Relaxed crystal structures

Er2Mg2Ru (I4/mmm), relaxed in r2SCAN:
{"group": "I4/mmm", "cell": {"a": 3.365, "c": 20.436}, "sites": [["Er", "4e", 0, 0, 0.4209], ["Mg", "4e", 0, 0, 0.2015], ["Ru", "2a", 0, 0, 0]]}

Mg3Pt7Au4 (Cmmm), relaxed in r2SCAN:
{"group": "Cmmm", "cell": {"a": 3.987, "b": 28.023, "c": 3.983}, "sites": [["Mg", "2a", 0, 0, 0], ["Mg", "4i", 0, 0.136, 0], ["Pt", "2c", 0.5, 0, 0.5], ["Pt", "4i", 0, 0.4318, 0], ["Pt", "4j", 0, 0.0683, 0.5], ["Pt", "4j", 0, 0.3617, 0.5], ["Au", "4j", 0, 0.2117, 0.5], ["Au", "4i", 0, 0.2907, 0]]}

MgPt9Au4 (Cmmm), no spin, relaxed in r2SCAN:
{"group": "Cmmm", "cell": {"a": 3.939, "b": 28.456, "c": 3.962}, "sites": [["Mg", "2a", 0, 0, 0], ["Pt", "4i", 0, 0.1394, 0], ["Pt", "2c", 0.5, 0, 0.5], ["Pt", "4i", 0, 0.4318, 0], ["Pt", "4j", 0, 0.068, 0.5], ["Pt", "4j", 0, 0.3637, 0.5], ["Au", "4j", 0, 0.2113, 0.5], ["Au", "4i", 0, 0.2882, 0]]}

Mg2RhPt2 (I4/mmm), relaxed in PBEsol:
{"group": "I4/mmm", "cell": {"a": 2.823, "c": 18.888}, "sites": [["Mg", "4e", 0, 0, 0.4021], ["Pt", "4e", 0, 0, 0.1972], ["Rh", "2a", 0, 0, 0]]}

Mg2Pt7Au (P4/mmm), relaxed in r2SCAN:
{"group": "P4/mmm", "cell": {"a": 3.934, "c": 19.922}, "sites": [["Pt", "2f", 0, 0.5, 0], ["Mg", "2g", 0, 0, 0.0981], ["Pt", "2h", 0.5, 0.5, 0.099], ["Pt", "4i", 0, 0.5, 0.197], ["Mg", "2g", 0, 0, 0.2958], ["Pt", "2h", 0.5, 0.5, 0.2952], ["Pt", "4i", 0, 0.5, 0.3932], ["Au", "1b", 0, 0, 0.5], ["Au", "1d", 0.5, 0.5, 0.5]]}

Mg7Pt23Au4 (Cmmm), relaxed in r2SCAN:
{"group": "Cmmm", "cell": {"a": 3.944, "b": 67.461, "c": 3.947}, "sites": [["Mg", "2a", 0, 0, 0], ["Mg", "4i", 0, 0.0579, 0], ["Mg", "4i", 0, 0.1158, 0], ["Mg", "4i", 0, 0.1737, 0], ["Pt", "2c", 0.5, 0, 0.5], ["Pt", "4j", 0, 0.4421, 0.5], ["Pt", "4j", 0, 0.3841, 0.5], ["Pt", "4j", 0, 0.3263, 0.5], ["Pt", "4j", 0, 0.0289, 0.5], ["Pt", "4i", 0, 0.4711, 0], ["Pt", "4j", 0, 0.0869, 0.5], ["Pt", "4i", 0, 0.4131, 0], ["Pt", "4j", 0, 0.1447, 0.5], ["Pt", "4i", 0, 0.3552, 0], ["Pt", "4j", 0, 0.2023, 0.5], ["Pt", "4i", 0, 0.2975, 0], ["Au", "4i", 0, 0.2339, 0], ["Au", "4j", 0, 0.2665, 0.5]]}
